Relaxed crystal structures

Hf5BSb3 (P63/mcm), relaxed in r2SCAN:
{"group": "P6_3/mcm", "cell": {"a": 8.391, "c": 5.713}, "sites": [["Hf", "4d", "1/3", "2/3", 0], ["Hf", "6g", 0.232, 0, 0.25], ["B", "2b", 0, 0, 0], ["Sb", "6g", 0.6, 0, 0.25]]}

Hf2Sb2H (C2/m), relaxed in r2SCAN:
{"group": "C2/m", "cell": {"a": 10.491, "b": 3.754, "c": 10.614, "beta": 115.28}, "sites": [["Hf", "4i", 0.042, 0, 0.3732], ["Hf", "4i", 0.3634, 0, 0.8504], ["Sb", "4i", 0.1095, 0, 0.927], ["Sb", "4i", 0.3254, 0, 0.3756], ["H", "4i", 0.4288, 0, 0.6968]]}

Hf5IrSb2 (I4/mcm), relaxed in r2SCAN:
{"group": "I4/mcm", "cell": {"a": 10.927, "c": 5.602}, "sites": [["Hf", "4b", 0, 0.5, 0.25], ["Hf", "16k", 0.0726, 0.2092, 0], ["Ir", "4a", 0, 0, 0.25], ["Sb", "8h", 0.1641, 0.6641, 0]]}

Hf5ZnSb3 (P63/mcm), relaxed in r2SCAN:
{"group": "P6_3/mcm", "cell": {"a": 8.557, "c": 5.748}, "sites": [["Hf", "4d", "1/3", "2/3", 0], ["Hf", "6g", 0.2679, 0, 0.25], ["Zn", "2b", 0, 0, 0], ["Sb", "6g", 0.6137, 0, 0.25]]}

Hf5FeSb2 (I4/mcm), relaxed in r2SCAN:
{"group": "I4/mcm", "cell": {"a": 10.916, "c": 5.505}, "sites": [["Hf", "4b", 0, 0.5, 0.25], ["Hf", "16k", 0.073, 0.2063, 0], ["Fe", "4a", 0, 0, 0.25], ["Sb", "8h", 0.164, 0.664, 0]]}

Hf5OsSb2 (I4/mcm), relaxed in r2SCAN:
{"group": "I4/mcm", "cell": {"a": 10.891, "c": 5.718}, "sites": [["Hf", "4b", 0, 0.5, 0.25], ["Hf", "16k", 0.0708, 0.2062, 0], ["Os", "4a", 0, 0, 0.25], ["Sb", "8h", 0.164, 0.664, 0]]}

Hf5CoSb2 (I4/mcm), relaxed in r2SCAN:
{"group": "I4/mcm", "cell": {"a": 10.833, "c": 5.573}, "sites": [["Hf", "4b", 0, 0.5, 0.25], ["Hf", "16k", 0.0708, 0.2034, 0], ["Co", "4a", 0, 0, 0.25], ["Sb", "8h", 0.1645, 0.6645, 0]]}

Hf2Sb2H (P-4m2), relaxed in r2SCAN:
{"group": "P-4m2", "cell": {"a": 3.757, "c": 6.742}, "sites": [["Hf", "2g", 0, 0.5, 0.1416], ["Sb", "2g", 0, 0.5, 0.6735], ["H", "1a", 0, 0, 0]]}
